Relaxed structures from a DFT study of the etch step SF6(g) → 2 F (each on 1 Ti) + SF4 (on 1 Ti), where the SF4 is held only through its F, with no bond from its S to the surface (SF6 breaking its S-F bond) on bare TiN(100)

They can include metastable forms and reference structures, such as a clean host or a free molecule. Learned potentials proposed many of the starting structures, and made any amorphous part.

A slab (F6N52STi52), relaxed in r2SCAN+rVV10 with the first 52 atoms held:
111
Lattice="10.77 0 0 0 10.77 0 0 0 25" pbc="T T F"
N 0 0 6
Ti 2.071 0.414 6
N 4.142 0.828 6
Ti 6.213 1.243 6
N 8.285 1.657 6
Ti 10.356 2.071 6
N 1.657 2.485 6
Ti 3.728 2.9 6
N 5.799 3.314 6
Ti 7.87 3.728 6
N 9.941 4.142 6
Ti 1.243 4.557 6
N 3.314 4.971 6
Ti 5.385 5.385 6
N 7.456 5.799 6
Ti 9.527 6.213 6
N 0.828 6.628 6
Ti 2.9 7.042 6
N 4.971 7.456 6
Ti 7.042 7.87 6
N 9.113 8.285 6
Ti 0.414 8.699 6
N 2.485 9.113 6
Ti 4.557 9.527 6
N 6.628 9.941 6
Ti 8.699 10.356 6
Ti 0 0 8.112
N 2.071 0.414 8.112
Ti 4.142 0.828 8.112
N 6.213 1.243 8.112
Ti 8.285 1.657 8.112
N 10.356 2.071 8.112
Ti 1.657 2.485 8.112
N 3.728 2.9 8.112
Ti 5.799 3.314 8.112
N 7.87 3.728 8.112
Ti 9.941 4.142 8.112
N 1.243 4.557 8.112
Ti 3.314 4.971 8.112
N 5.385 5.385 8.112
Ti 7.456 5.799 8.112
N 9.527 6.213 8.112
Ti 0.828 6.628 8.112
N 2.9 7.042 8.112
Ti 4.971 7.456 8.112
N 7.042 7.87 8.112
Ti 9.113 8.285 8.112
N 0.414 8.699 8.112
Ti 2.485 9.113 8.112
N 4.557 9.527 8.112
Ti 6.628 9.941 8.112
N 8.699 10.356 8.112
Ti 2.049 0.392 10.227
N 4.137 0.825 10.241
Ti 6.218 1.242 10.227
N 8.288 1.657 10.24
Ti 10.362 2.053 10.225
N 1.656 2.486 10.243
Ti 3.726 2.895 10.228
N 5.798 3.313 10.238
Ti 7.871 3.731 10.229
N 9.943 4.14 10.242
Ti 1.238 4.577 10.224
N 3.31 4.973 10.242
Ti 5.378 5.384 10.227
N 7.46 5.802 10.24
Ti 9.552 6.223 10.221
Ti 2.871 7.051 10.229
N 4.964 7.455 10.241
Ti 7.043 7.871 10.226
N 9.118 8.287 10.239
Ti 0.432 8.702 10.241
Ti 4.536 9.523 10.223
N 6.631 9.941 10.24
Ti 8.729 10.36 10.219
N 0.827 6.632 10.276
N 2.486 9.112 10.258
N 0.002 10.766 10.276
Ti 4.149 0.831 12.232
Ti 8.287 1.655 12.235
Ti 1.656 2.477 12.232
Ti 5.799 3.313 12.235
Ti 9.94 4.153 12.232
Ti 3.311 4.97 12.235
Ti 7.448 5.798 12.23
Ti 4.978 7.457 12.232
Ti 9.109 8.283 12.23
Ti 6.624 9.94 12.227
N 2.08 0.431 12.342
N 9.509 6.209 12.346
N 2.914 7.03 12.341
N 0.407 8.697 12.334
N 4.577 9.531 12.348
N 8.682 10.354 12.344
N 6.215 1.243 12.387
N 10.353 2.082 12.357
N 3.729 2.899 12.386
N 7.87 3.729 12.387
N 1.244 4.546 12.357
N 5.385 5.384 12.387
N 7.041 7.871 12.386
Ti 2.496 9.115 12.353
Ti 10.766 0.005 12.475
Ti 0.827 6.622 12.476
F 0.765 6.668 14.355
F 2.645 9.145 14.403
F 10.725 10.708 14.355
S 1.058 8.829 15.528
F 1.973 7.848 16.318
F 1.527 10.086 16.316
F 10.599 8.584 16.533
